Relaxed structures: CsTlClI

Films of CsTlClI with (110) faces were cut to different thicknesses. Each has the bulk's composition, and bare surfaces. Indices refer to the conventional cell of the ordered crystal (P4mm). The in-plane lattice was held at the bulk's, and all atoms relaxed.

The (110) surface of CsTlClI (P4mm), 10.5 Å film, relaxed in PBE (Quantum ESPRESSO):
12
Lattice="7.8064 0 0 0 7.0351 0 0 0 20.0332" pbc="T T F"
I 3.981 0 6.495
Cs 0.053 0 6.558
Tl 4.418 3.518 6.586
Cl 7.312 3.518 6.642
Tl 4.44 0 10.017
Cl 7.459 0 10.017
Cs 0.141 3.518 10.017
I 4.048 3.518 10.017
Tl 4.418 3.518 13.448
Cl 7.312 3.518 13.392
Cs 0.053 0 13.475
I 3.981 0 13.538
